Relaxed structures from a DFT study of interstitial H next to interstitial N in GaN (P63mc)

They can include metastable forms and reference structures, such as a clean host or a free molecule. Learned potentials proposed many of the starting structures, and made any amorphous part.

A periodic cell (Ga150HN151, charge +2), relaxed in DD-r2SCAN (18.4% exact exchange):
302
Lattice="15.8551 0 0 -7.9275 13.7309 0 0 0 15.4707" pbc="T T T"
Ga 6.344 1.833 -0.001
H -5.108 13.58 1.395
N -5.708 12.77 1.634
N 3.14 1.811 1.948
N 6.326 1.826 1.946
N 9.499 1.835 1.941
N 12.658 1.843 1.943
N -0.099 1.947 1.935
N -1.624 4.61 1.932
N 1.581 4.582 1.946
N 4.759 4.578 1.939
N 7.919 4.574 1.941
N 11.081 4.578 1.94
N -3.168 7.289 1.931
N 0.004 7.321 1.941
N 3.177 7.326 1.941
N 6.344 7.321 1.941
N 9.506 7.321 1.943
N -4.711 9.963 1.93
N -1.572 10.058 1.944
N 1.596 10.071 1.941
N 4.766 10.076 1.946
N 7.943 10.082 1.949
N -3.098 12.799 1.941
N 0.029 12.822 1.935
N 3.162 12.826 1.938
N 6.301 12.838 1.946
N -6.733 13.135 2.212
Ga 4.768 0.916 2.609
Ga 7.927 0.919 2.579
Ga 11.079 0.923 2.579
Ga 14.225 0.946 2.594
Ga 3.182 3.698 2.58
Ga 6.342 3.662 2.58
Ga 9.503 3.662 2.578
Ga 12.663 3.674 2.578
Ga -0.053 3.759 2.585
Ga -1.584 6.415 2.581
Ga 1.593 6.42 2.579
Ga 4.758 6.411 2.578
Ga 7.924 6.399 2.579
Ga 11.091 6.399 2.577
Ga -3.113 9.07 2.583
Ga 0.023 9.145 2.578
Ga 6.332 9.133 2.582
Ga 9.517 9.131 2.597
Ga 3.177 9.153 2.578
Ga -1.496 11.883 2.586
Ga 1.598 11.898 2.58
Ga 4.712 11.903 2.583
Ga 1.469 1.296 2.719
Ga -4.406 11.635 2.679
Ga 7.717 11.813 2.69
N 4.748 0.912 4.537
N 7.922 0.913 4.521
N 11.091 0.917 4.522
N 14.262 0.921 4.534
N -0.008 3.673 4.528
N 3.168 3.66 4.521
N 6.337 3.659 4.522
N 9.507 3.662 4.521
N 12.679 3.667 4.521
N -1.585 6.413 4.523
N 1.588 6.41 4.521
N 4.756 6.407 4.52
N 7.924 6.406 4.521
N 11.097 6.409 4.52
N -3.167 9.151 4.524
N 0.005 9.153 4.52
N 3.175 9.155 4.52
N 6.345 9.155 4.523
N 9.512 9.154 4.533
N -4.747 11.884 4.522
N -1.582 11.897 4.524
N 1.586 11.899 4.522
N 4.753 11.904 4.526
N 1.567 0.951 4.581
N 7.904 11.891 4.579
Ga 3.187 1.849 5.197
Ga 6.348 1.835 5.164
Ga 9.507 1.834 5.159
Ga 12.665 1.841 5.163
Ga -0.045 1.861 5.212
Ga -1.599 4.588 5.167
Ga 1.583 4.586 5.163
Ga 4.759 4.582 5.161
Ga 7.924 4.576 5.159
Ga 11.091 4.577 5.158
Ga -3.172 7.314 5.165
Ga 0.003 7.324 5.16
Ga 3.172 7.325 5.159
Ga 6.34 7.318 5.16
Ga 9.51 7.311 5.161
Ga -4.757 10.037 5.194
Ga 7.923 10.045 5.195
Ga -1.575 10.062 5.163
Ga 1.59 10.069 5.159
Ga 4.754 10.069 5.161
Ga -6.348 12.817 5.16
Ga -3.151 12.82 5.186
Ga 0.008 12.818 5.164
Ga 3.163 12.82 5.163
Ga 6.312 12.831 5.198
N -0.009 1.837 7.134
N 3.17 1.833 7.124
N 6.341 1.831 7.102
N 9.509 1.832 7.1
N 12.677 1.834 7.103
N -1.591 4.579 7.105
N 1.584 4.578 7.103
N 4.754 4.577 7.101
N 7.924 4.577 7.101
N 11.094 4.578 7.1
N -3.173 7.322 7.103
N 0 7.323 7.101
N 3.172 7.324 7.1
N 6.341 7.323 7.101
N 9.511 7.321 7.101
N -4.756 10.068 7.119
N -1.583 10.067 7.101
N 1.587 10.07 7.1
N 4.757 10.071 7.101
N 7.927 10.068 7.124
N -6.339 12.817 7.097
N -3.172 12.813 7.114
N 0 12.816 7.102
N 3.169 12.818 7.103
N 6.338 12.82 7.126
Ga 1.582 0.917 7.749
Ga 4.763 0.919 7.744
Ga 7.928 0.917 7.738
Ga 11.092 0.917 7.738
Ga -0.004 3.677 7.747
Ga 3.17 3.673 7.744
Ga 6.341 3.664 7.738
Ga 9.509 3.662 7.736
Ga 12.677 3.665 7.739
Ga -1.585 6.411 7.738
Ga 1.587 6.412 7.736
Ga 4.755 6.409 7.736
Ga 7.924 6.405 7.737
Ga 11.096 6.405 7.738
Ga -3.162 9.148 7.739
Ga 6.333 9.149 7.742
Ga 9.511 9.142 7.744
Ga 0.005 9.152 7.736
Ga 3.17 9.153 7.736
Ga -4.757 11.9 7.749
Ga -1.576 11.895 7.737
Ga 1.586 11.899 7.737
Ga 4.746 11.896 7.743
Ga 7.926 11.901 7.746
Ga 14.253 0.923 7.752
N 1.584 0.913 9.699
N 4.76 0.918 9.681
N 7.926 0.916 9.68
N 11.095 0.916 9.681
N 14.261 0.92 9.687
N -0.001 3.67 9.684
N 3.17 3.667 9.683
N 6.34 3.662 9.681
N 9.511 3.662 9.679
N 12.681 3.663 9.681
N -1.584 6.409 9.679
N 1.587 6.41 9.678
N 4.756 6.408 9.679
N 7.926 6.407 9.68
N 11.098 6.407 9.68
N -3.164 9.15 9.677
N 9.513 9.147 9.681
N 0.004 9.153 9.677
N 3.172 9.154 9.679
N 6.337 9.151 9.681
N -4.758 11.901 9.699
N -1.579 11.897 9.677
N 1.587 11.899 9.678
N 4.751 11.897 9.682
N 7.93 11.903 9.697
Ga -0.013 1.842 10.302
Ga 3.18 1.84 10.302
Ga 6.347 1.835 10.314
Ga 9.511 1.833 10.313
Ga 12.673 1.837 10.316
Ga -1.592 4.581 10.312
Ga 1.585 4.584 10.314
Ga 4.759 4.581 10.313
Ga 7.927 4.576 10.312
Ga 11.094 4.576 10.312
Ga -3.17 7.317 10.31
Ga 0.002 7.324 10.31
Ga 3.172 7.324 10.312
Ga 6.34 7.319 10.313
Ga 9.512 7.314 10.314
Ga -4.752 10.051 10.295
Ga -1.578 10.065 10.309
Ga 1.588 10.069 10.311
Ga 4.753 10.067 10.315
Ga 7.924 10.055 10.299
Ga -6.343 12.816 10.326
Ga -3.153 12.82 10.295
Ga 0.006 12.817 10.31
Ga 3.167 12.818 10.312
Ga 6.327 12.82 10.301
N -0.017 1.846 12.248
N -4.749 10.041 12.239
N 7.925 10.049 12.245
N -3.142 12.823 12.241
N 6.323 12.824 12.247
N 3.184 1.843 12.251
N 6.342 1.832 12.261
N 9.51 1.832 12.257
N 12.678 1.834 12.26
N -1.592 4.58 12.255
N 1.586 4.58 12.259
N 4.759 4.58 12.259
N 7.926 4.576 12.257
N 11.094 4.576 12.256
N -3.17 7.316 12.254
N 0.003 7.323 12.254
N 3.173 7.324 12.257
N 6.342 7.32 12.259
N 9.512 7.319 12.259
N -1.58 10.066 12.253
N 1.589 10.069 12.256
N 4.759 10.07 12.261
N -6.34 12.813 12.325
N 0.009 12.818 12.254
N 3.169 12.819 12.257
Ga 1.581 0.982 12.827
Ga -4.689 11.861 12.799
Ga 7.866 11.865 12.822
Ga 4.764 0.919 12.884
Ga 7.93 0.917 12.888
Ga 11.092 0.918 12.889
Ga 14.257 0.923 12.886
Ga -0.007 3.681 12.884
Ga 3.175 3.679 12.885
Ga 6.344 3.663 12.89
Ga 9.511 3.662 12.889
Ga 12.678 3.666 12.889
Ga -1.582 6.409 12.884
Ga 1.588 6.413 12.888
Ga 4.756 6.409 12.889
Ga 7.926 6.403 12.89
Ga 11.098 6.403 12.887
Ga -3.154 9.137 12.881
Ga 6.334 9.142 12.89
Ga 9.514 9.142 12.883
Ga 0.009 9.15 12.886
Ga 3.172 9.153 12.889
Ga -1.56 11.893 12.878
Ga 1.59 11.898 12.886
Ga 4.741 11.898 12.888
N 1.575 0.937 14.812
N 4.747 0.908 14.843
N 7.922 0.914 14.836
N 11.093 0.917 14.835
N 14.265 0.918 14.837
N -0.002 3.672 14.829
N 3.168 3.667 14.837
N 6.338 3.658 14.836
N 9.508 3.662 14.834
N 12.68 3.664 14.834
N -1.58 6.41 14.827
N 1.59 6.41 14.835
N 4.758 6.409 14.835
N 7.927 6.407 14.836
N 11.097 6.408 14.834
N -3.156 9.145 14.827
N 0.011 9.151 14.833
N 3.178 9.155 14.835
N 6.347 9.156 14.84
N 9.516 9.157 14.836
N -4.699 11.867 14.771
N -1.562 11.889 14.827
N 1.594 11.897 14.83
N 4.758 11.902 14.836
N 7.896 11.883 14.806
Ga -6.334 12.789 14.89
Ga 3.173 1.852 15.448
Ga -4.741 10.036 15.449
Ga -3.122 12.805 15.44
Ga 9.508 1.834 15.467
Ga 12.669 1.839 15.468
Ga -0.028 1.855 15.46
Ga -1.596 4.586 15.459
Ga 1.58 4.588 15.466
Ga 4.761 4.583 15.463
Ga 7.926 4.575 15.467
Ga 11.091 4.577 15.466
Ga -3.166 7.31 15.457
Ga 0.004 7.322 15.465
Ga 3.174 7.326 15.467
Ga 6.343 7.319 15.465
Ga 9.512 7.315 15.468
Ga -1.57 10.057 15.463
Ga 1.594 10.068 15.466
Ga 4.757 10.07 15.468
Ga 7.931 10.056 15.467
Ga 0.02 12.816 15.46
Ga 3.169 12.819 15.464
Ga 6.323 12.828 15.466

A periodic cell (Ga150HN151, charge +1, net moment 1 μB), relaxed in DD-r2SCAN (18.4% exact exchange):
302
Lattice="15.8551 0 0 -7.9275 13.7309 0 0 0 15.4707" pbc="T T T"
Ga -0.009 1.835 0
Ga 12.676 1.835 0.001
Ga 1.581 4.578 0
Ga 4.759 10.069 -0.001
Ga 6.334 12.821 0.003
H -5.134 13.554 1.426
N -5.755 12.749 1.537
N 6.328 1.83 1.945
N 9.499 1.838 1.942
N 12.656 1.845 1.946
N -0.089 1.939 1.946
N -1.621 4.609 1.936
N 1.581 4.581 1.949
N 4.755 4.575 1.942
N 7.919 4.578 1.942
N 11.082 4.582 1.941
N -3.169 7.299 1.933
N 0.004 7.319 1.942
N 3.175 7.323 1.943
N 6.341 7.322 1.941
N 9.505 7.327 1.942
N -4.715 9.982 1.92
N -1.569 10.058 1.938
N 1.594 10.068 1.941
N 4.757 10.072 1.947
N 7.932 10.087 1.949
N -3.075 12.801 1.927
N 0.03 12.821 1.934
N 3.15 12.826 1.939
N 6.26 12.834 1.949
N 3.133 1.807 1.959
N -6.789 13.135 2.285
Ga 4.764 0.909 2.596
Ga 7.924 0.918 2.576
Ga 11.079 0.923 2.578
Ga 14.229 0.939 2.591
Ga -0.048 3.745 2.588
Ga 3.177 3.682 2.582
Ga 6.34 3.662 2.579
Ga 9.503 3.665 2.578
Ga 12.665 3.674 2.578
Ga -1.587 6.417 2.58
Ga 1.591 6.415 2.58
Ga 4.756 6.408 2.578
Ga 7.924 6.405 2.578
Ga 11.091 6.407 2.574
Ga -3.128 9.096 2.575
Ga 0.018 9.145 2.576
Ga 6.332 9.14 2.581
Ga 9.515 9.148 2.584
Ga 3.173 9.15 2.579
Ga -4.489 11.713 2.615
Ga -1.509 11.887 2.577
Ga 1.592 11.897 2.58
Ga 4.7 11.902 2.586
Ga 1.467 1.229 2.749
Ga 7.718 11.841 2.678
N 4.746 0.918 4.532
N 7.921 0.915 4.519
N 11.089 0.918 4.523
N 14.26 0.924 4.537
N -0.014 3.683 4.533
N 3.169 3.669 4.525
N 6.337 3.663 4.523
N 9.506 3.664 4.522
N 12.677 3.67 4.524
N -1.589 6.418 4.523
N 1.585 6.412 4.524
N 4.755 6.41 4.521
N 7.923 6.409 4.521
N 11.094 6.413 4.519
N -3.172 9.157 4.518
N 0.002 9.154 4.519
N 3.171 9.155 4.522
N 6.338 9.154 4.523
N 9.507 9.16 4.525
N -4.762 11.901 4.497
N -1.585 11.899 4.52
N 1.581 11.899 4.523
N 4.741 11.903 4.53
N 1.567 0.984 4.628
N 7.883 11.889 4.586
Ga -6.363 12.832 5.137
Ga 6.344 1.835 5.159
Ga 9.505 1.835 5.158
Ga 12.665 1.841 5.162
Ga -0.047 1.87 5.22
Ga 3.187 1.858 5.204
Ga -1.602 4.594 5.168
Ga 1.581 4.586 5.165
Ga 4.757 4.584 5.161
Ga 7.923 4.579 5.158
Ga 11.089 4.581 5.157
Ga -3.176 7.323 5.16
Ga 0 7.326 5.159
Ga 3.17 7.326 5.159
Ga 6.338 7.321 5.159
Ga 9.509 7.32 5.156
Ga -4.762 10.058 5.168
Ga -1.581 10.067 5.155
Ga 1.586 10.07 5.158
Ga 4.751 10.071 5.162
Ga 7.917 10.053 5.187
Ga -3.164 12.821 5.165
Ga 0.002 12.818 5.16
Ga 3.158 12.821 5.165
Ga 6.305 12.831 5.196
N -0.018 1.843 7.143
N 3.176 1.839 7.131
N 6.342 1.833 7.1
N 9.508 1.834 7.101
N 12.675 1.836 7.105
N -1.593 4.583 7.108
N 1.583 4.579 7.107
N 4.755 4.58 7.103
N 7.923 4.579 7.101
N 11.093 4.58 7.1
N -3.175 7.324 7.099
N -0.001 7.324 7.101
N 3.171 7.324 7.102
N 6.34 7.324 7.102
N 9.51 7.323 7.097
N -4.759 10.072 7.101
N -1.584 10.068 7.095
N 1.586 10.07 7.1
N 4.755 10.071 7.104
N 7.924 10.066 7.119
N -6.344 12.819 7.087
N -3.174 12.816 7.1
N 0 12.818 7.1
N 3.166 12.819 7.106
N 6.331 12.824 7.127
Ga 1.581 0.919 7.738
Ga 4.762 0.919 7.74
Ga 7.927 0.918 7.736
Ga 11.091 0.919 7.739
Ga 3.171 3.674 7.749
Ga 6.34 3.664 7.737
Ga 9.509 3.664 7.736
Ga 12.677 3.666 7.74
Ga -1.588 6.413 7.737
Ga 1.585 6.412 7.738
Ga 4.755 6.41 7.738
Ga 7.924 6.408 7.736
Ga 11.095 6.408 7.735
Ga 9.511 9.148 7.736
Ga -3.167 9.153 7.729
Ga 0.002 9.154 7.733
Ga 3.17 9.154 7.737
Ga 6.334 9.151 7.742
Ga -4.762 11.904 7.733
Ga -1.582 11.897 7.728
Ga 1.583 11.9 7.736
Ga 4.746 11.898 7.745
Ga 7.924 11.904 7.735
Ga 14.251 0.923 7.757
Ga -0.006 3.679 7.753
N 1.584 0.915 9.685
N 4.761 0.919 9.677
N 7.927 0.916 9.679
N 11.096 0.916 9.682
N 14.261 0.918 9.693
N -0.001 3.669 9.69
N 3.17 3.667 9.688
N 6.341 3.662 9.681
N 9.511 3.662 9.679
N 12.681 3.663 9.683
N -1.584 6.408 9.679
N 1.587 6.408 9.681
N 4.757 6.407 9.682
N 7.926 6.407 9.679
N 11.097 6.407 9.677
N -3.164 9.149 9.667
N 9.511 9.147 9.673
N 0.004 9.152 9.675
N 3.172 9.153 9.68
N 6.338 9.151 9.683
N -4.755 11.899 9.678
N -1.577 11.896 9.668
N 1.588 11.899 9.678
N 4.753 11.897 9.685
N 7.928 11.901 9.683
Ga -0.007 1.836 10.308
Ga 3.175 1.834 10.304
Ga 6.345 1.833 10.315
Ga 9.511 1.832 10.314
Ga 12.676 1.834 10.321
Ga -1.59 4.579 10.317
Ga 1.586 4.582 10.32
Ga 4.758 4.579 10.317
Ga 7.927 4.577 10.313
Ga 11.095 4.577 10.313
Ga -3.17 7.319 10.308
Ga 0.002 7.323 10.311
Ga 3.172 7.323 10.314
Ga 6.341 7.321 10.315
Ga 9.512 7.318 10.312
Ga -4.753 10.054 10.286
Ga -1.58 10.066 10.303
Ga 1.588 10.068 10.311
Ga 4.755 10.067 10.317
Ga 7.927 10.062 10.301
Ga -6.342 12.815 10.309
Ga -3.155 12.819 10.288
Ga 0.005 12.816 10.307
Ga 3.169 12.817 10.315
Ga 6.335 12.817 10.308
N -4.747 10.037 12.223
N -1.577 10.063 12.247
N 7.928 10.057 12.247
N -3.138 12.822 12.226
N -0.008 1.835 12.252
N 3.179 1.833 12.251
N 6.344 1.83 12.26
N 9.513 1.831 12.258
N 12.682 1.831 12.264
N -1.587 4.574 12.259
N 1.587 4.576 12.263
N 4.758 4.576 12.262
N 7.926 4.575 12.258
N 11.097 4.575 12.257
N -3.168 7.313 12.251
N 0.004 7.32 12.255
N 3.173 7.321 12.259
N 6.343 7.32 12.26
N 9.513 7.318 12.256
N 1.591 10.067 12.255
N 4.76 10.068 12.261
N -6.333 12.807 12.272
N 0.013 12.816 12.25
N 3.174 12.817 12.258
N 6.336 12.818 12.253
Ga 1.584 0.94 12.85
Ga -4.7 11.867 12.795
Ga 7.904 11.882 12.846
Ga 4.761 0.913 12.882
Ga 7.93 0.914 12.888
Ga 11.096 0.916 12.892
Ga 14.266 0.917 12.892
Ga -0.002 3.666 12.89
Ga 3.173 3.664 12.89
Ga 6.344 3.661 12.892
Ga 9.512 3.661 12.89
Ga 12.681 3.662 12.892
Ga -1.581 6.405 12.886
Ga 1.588 6.408 12.892
Ga 4.757 6.407 12.891
Ga 7.928 6.404 12.89
Ga 11.1 6.404 12.887
Ga -3.157 9.139 12.875
Ga 0.008 9.149 12.885
Ga 6.341 9.147 12.891
Ga 9.517 9.147 12.879
Ga 3.174 9.151 12.891
Ga -1.563 11.893 12.872
Ga 1.593 11.897 12.886
Ga 4.753 11.898 12.891
N -4.663 11.845 14.72
N 1.578 0.912 14.809
N 4.748 0.906 14.839
N 7.925 0.913 14.835
N 11.095 0.916 14.837
N 14.268 0.915 14.842
N 0 3.66 14.834
N 3.168 3.656 14.841
N 6.34 3.657 14.837
N 9.51 3.661 14.835
N 12.681 3.662 14.837
N -1.577 6.403 14.829
N 1.591 6.404 14.837
N 4.758 6.404 14.837
N 7.928 6.407 14.836
N 11.098 6.407 14.833
N -3.147 9.134 14.82
N 0.014 9.146 14.831
N 3.179 9.151 14.836
N 6.347 9.153 14.84
N 9.518 9.156 14.831
N -1.549 11.885 14.818
N 1.599 11.895 14.829
N 4.761 11.899 14.835
N 7.914 11.886 14.815
Ga -6.29 12.75 15.105
Ga -4.73 10.042 15.436
Ga -3.12 12.795 15.431
Ga 3.161 1.833 15.457
Ga 6.341 1.828 15.469
Ga 9.509 1.833 15.468
Ga -1.59 4.578 15.463
Ga 4.758 4.576 15.466
Ga 7.926 4.575 15.468
Ga 11.093 4.576 15.468
Ga -3.163 7.308 15.459
Ga 0.005 7.318 15.466
Ga 3.174 7.322 15.469
Ga 6.343 7.319 15.466
Ga 9.514 7.32 15.466
Ga -1.568 10.056 15.459
Ga 1.595 10.066 15.466
Ga 7.932 10.061 15.468
Ga 0.022 12.813 15.461
Ga 3.173 12.817 15.466

A periodic cell (Ga150HN151), relaxed in DD-r2SCAN (18.4% exact exchange):
302
Lattice="15.8551 0 0 -7.9275 13.7309 0 0 0 15.4707" pbc="T T T"
Ga -0.005 1.829 0.003
Ga 6.336 1.825 0
Ga 9.509 1.832 0
Ga 12.679 1.832 0.003
Ga 1.582 4.573 0.002
Ga 4.755 4.572 -0.001
Ga 7.925 4.576 0
Ga 11.094 4.577 -0.001
Ga 3.174 7.32 0
Ga 4.76 10.07 0
Ga 7.932 10.069 0.002
Ga 6.335 12.82 0.005
H -5.133 13.516 1.419
N -5.738 12.707 1.523
N 6.331 1.832 1.946
N 9.501 1.839 1.943
N 12.66 1.844 1.947
N -0.082 1.932 1.942
N -1.616 4.604 1.938
N 1.582 4.579 1.95
N 4.752 4.573 1.943
N 7.919 4.58 1.944
N 11.083 4.583 1.943
N -3.164 7.295 1.933
N 0.006 7.316 1.943
N 3.175 7.321 1.944
N 6.34 7.324 1.943
N 9.505 7.329 1.942
N -4.706 9.969 1.917
N -1.564 10.054 1.939
N 1.596 10.066 1.943
N 4.756 10.07 1.947
N 7.929 10.094 1.949
N -3.041 12.805 1.926
N 0.041 12.821 1.935
N 3.15 12.825 1.939
N 6.249 12.831 1.942
N 3.131 1.804 1.962
N -6.679 13.053 2.538
Ga 4.76 0.903 2.591
Ga 7.924 0.917 2.575
Ga 11.084 0.921 2.578
Ga 14.244 0.928 2.585
Ga -0.041 3.728 2.588
Ga 3.172 3.665 2.583
Ga 6.339 3.661 2.58
Ga 9.504 3.666 2.578
Ga 12.669 3.671 2.578
Ga -1.585 6.412 2.58
Ga 1.593 6.409 2.581
Ga 4.757 6.406 2.579
Ga 7.925 6.409 2.578
Ga 11.092 6.41 2.574
Ga -3.128 9.098 2.576
Ga 0.019 9.143 2.576
Ga 3.176 9.149 2.58
Ga 6.34 9.15 2.581
Ga 9.515 9.161 2.58
Ga -4.506 11.732 2.587
Ga -1.503 11.887 2.58
Ga 1.596 11.896 2.581
Ga 4.706 11.902 2.586
Ga 1.459 1.151 2.75
Ga 7.754 11.882 2.675
N 4.747 0.919 4.531
N 7.922 0.916 4.52
N 11.087 0.919 4.524
N 14.258 0.926 4.536
N -0.02 3.694 4.535
N 3.174 3.679 4.527
N 6.338 3.664 4.524
N 9.506 3.665 4.523
N 12.674 3.671 4.525
N -1.589 6.419 4.524
N 1.586 6.412 4.525
N 4.755 6.41 4.522
N 7.924 6.41 4.522
N 11.094 6.413 4.519
N -3.165 9.149 4.52
N 6.332 9.146 4.524
N 0.005 9.152 4.521
N 3.17 9.153 4.524
N 9.506 9.162 4.524
N -4.72 11.879 4.49
N -1.572 11.897 4.523
N 1.581 11.898 4.525
N 4.728 11.903 4.532
N 7.832 11.87 4.608
N 1.561 1.04 4.658
Ga -6.366 12.837 4.972
Ga 6.341 1.833 5.157
Ga 9.505 1.836 5.157
Ga 12.667 1.84 5.159
Ga -0.05 1.88 5.224
Ga 3.185 1.865 5.204
Ga -1.603 4.596 5.167
Ga 1.581 4.583 5.163
Ga 4.758 4.586 5.161
Ga 7.923 4.58 5.158
Ga 11.089 4.583 5.157
Ga -3.175 7.323 5.16
Ga 0 7.325 5.159
Ga 3.171 7.325 5.159
Ga 6.337 7.322 5.159
Ga 9.509 7.326 5.153
Ga -4.756 10.062 5.16
Ga -1.58 10.066 5.154
Ga 1.587 10.069 5.158
Ga 4.752 10.072 5.16
Ga 7.91 10.055 5.187
Ga -3.161 12.816 5.158
Ga 0.004 12.818 5.161
Ga 3.155 12.821 5.165
Ga 6.296 12.83 5.2
N -6.343 12.819 7.024
N -0.027 1.849 7.15
N 3.182 1.844 7.135
N 6.344 1.835 7.1
N 9.507 1.835 7.101
N 12.67 1.839 7.105
N -1.595 4.585 7.11
N 1.583 4.58 7.108
N 4.755 4.581 7.105
N 7.923 4.579 7.102
N 11.092 4.581 7.101
N -3.175 7.324 7.101
N -0.001 7.323 7.103
N 3.171 7.324 7.104
N 6.339 7.324 7.103
N 9.51 7.322 7.097
N -4.758 10.068 7.097
N -1.583 10.068 7.095
N 1.586 10.07 7.102
N 4.754 10.071 7.105
N 7.923 10.06 7.122
N -3.168 12.818 7.097
N 0.001 12.819 7.102
N 3.163 12.82 7.108
N 6.321 12.829 7.133
Ga 1.58 0.903 7.701
Ga 4.762 0.918 7.736
Ga 7.926 0.918 7.736
Ga 11.09 0.92 7.739
Ga 3.17 3.672 7.749
Ga 6.339 3.664 7.737
Ga 9.508 3.665 7.736
Ga 12.676 3.667 7.74
Ga -1.589 6.414 7.738
Ga 1.585 6.41 7.738
Ga 4.756 6.41 7.74
Ga 7.925 6.41 7.735
Ga 11.094 6.41 7.734
Ga -3.17 9.156 7.726
Ga 0.002 9.154 7.733
Ga 3.17 9.154 7.737
Ga 6.336 9.153 7.742
Ga 9.511 9.151 7.731
Ga -4.777 11.914 7.7
Ga -1.585 11.898 7.726
Ga 1.583 11.9 7.738
Ga 4.746 11.899 7.747
Ga 7.938 11.914 7.699
Ga 14.248 0.925 7.758
Ga -0.007 3.678 7.754
N 1.583 0.914 9.664
N 4.762 0.919 9.675
N 7.927 0.917 9.68
N 11.095 0.917 9.683
N 14.258 0.92 9.694
N -0.001 3.671 9.692
N 3.17 3.668 9.689
N 6.341 3.662 9.682
N 9.51 3.662 9.681
N 12.68 3.663 9.684
N -1.585 6.408 9.681
N 1.587 6.409 9.682
N 4.757 6.407 9.684
N 7.926 6.407 9.68
N 11.097 6.408 9.678
N -3.164 9.149 9.666
N 9.512 9.147 9.67
N 0.004 9.152 9.676
N 3.172 9.152 9.681
N 6.337 9.151 9.684
N -4.756 11.9 9.658
N -1.577 11.896 9.667
N 1.587 11.899 9.68
N 4.75 11.897 9.687
N 7.928 11.902 9.662
Ga -0.002 1.832 10.299
Ga 3.17 1.829 10.296
Ga 6.343 1.832 10.315
Ga 9.51 1.832 10.315
Ga 12.677 1.834 10.322
Ga -1.59 4.579 10.318
Ga 1.586 4.581 10.321
Ga 4.757 4.578 10.319
Ga 7.926 4.578 10.314
Ga 11.095 4.578 10.315
Ga -3.171 7.321 10.308
Ga 0.001 7.323 10.313
Ga 3.171 7.323 10.316
Ga 6.342 7.322 10.316
Ga 9.512 7.321 10.312
Ga -4.754 10.061 10.279
Ga -1.582 10.066 10.302
Ga 1.587 10.068 10.312
Ga 4.755 10.067 10.317
Ga 7.928 10.07 10.293
Ga -6.343 12.815 10.293
Ga -3.162 12.816 10.281
Ga 0.003 12.816 10.307
Ga 3.169 12.817 10.316
Ga 6.34 12.815 10.3
N -0.007 1.833 12.244
N 3.176 1.831 12.244
N -4.748 10.04 12.216
N -1.577 10.063 12.245
N 7.928 10.06 12.241
N -3.14 12.821 12.218
N 6.338 12.817 12.246
N 6.343 1.83 12.26
N 9.512 1.831 12.259
N 12.681 1.832 12.265
N -1.588 4.574 12.26
N 1.587 4.575 12.264
N 4.757 4.575 12.264
N 7.926 4.576 12.259
N 11.096 4.576 12.259
N -3.168 7.313 12.251
N 0.004 7.319 12.256
N 3.173 7.321 12.26
N 6.342 7.32 12.261
N 9.512 7.319 12.256
N 1.591 10.066 12.256
N 4.759 10.067 12.261
N -6.334 12.807 12.25
N 0.012 12.816 12.25
N 3.174 12.817 12.258
Ga -4.709 11.872 12.801
Ga 7.912 11.888 12.85
Ga 1.583 0.929 12.853
Ga 4.756 0.91 12.882
Ga 7.928 0.914 12.89
Ga 11.096 0.916 12.894
Ga 14.268 0.915 12.889
Ga -0.002 3.661 12.89
Ga 3.172 3.657 12.891
Ga 6.342 3.659 12.894
Ga 9.511 3.661 12.892
Ga 12.681 3.662 12.894
Ga -1.582 6.404 12.888
Ga 1.588 6.405 12.894
Ga 4.757 6.405 12.894
Ga 7.928 6.406 12.892
Ga 11.099 6.406 12.889
Ga -3.16 9.143 12.875
Ga 0.007 9.149 12.887
Ga 3.175 9.151 12.893
Ga 6.345 9.151 12.891
Ga 9.517 9.153 12.877
Ga -1.568 11.894 12.872
Ga 1.592 11.897 12.887
Ga 4.756 11.899 12.889
N -4.662 11.846 14.712
N 1.573 0.913 14.799
N 4.748 0.905 14.836
N 7.925 0.913 14.836
N 11.095 0.916 14.838
N 14.266 0.915 14.837
N -0.001 3.659 14.833
N 3.168 3.652 14.841
N 6.34 3.657 14.838
N 9.509 3.662 14.836
N 12.68 3.662 14.838
N -1.577 6.402 14.83
N 1.591 6.402 14.838
N 4.758 6.403 14.838
N 7.929 6.407 14.837
N 11.098 6.408 14.834
N -3.146 9.133 14.818
N 0.015 9.144 14.831
N 3.179 9.149 14.837
N 6.348 9.153 14.838
N 9.517 9.158 14.828
N -1.547 11.884 14.815
N 1.599 11.894 14.829
N 4.759 11.898 14.831
N 7.909 11.887 14.807
Ga -6.299 12.75 15.183
Ga -4.73 10.05 15.438
Ga -3.125 12.792 15.437
Ga 3.153 1.822 15.466
Ga -1.588 4.575 15.466
Ga -3.163 7.31 15.461
Ga 0.006 7.316 15.468
Ga 6.343 7.321 15.469
Ga 9.514 7.326 15.468
Ga -1.569 10.057 15.46
Ga 1.595 10.066 15.468
Ga 0.021 12.812 15.463
Ga 3.175 12.816 15.468
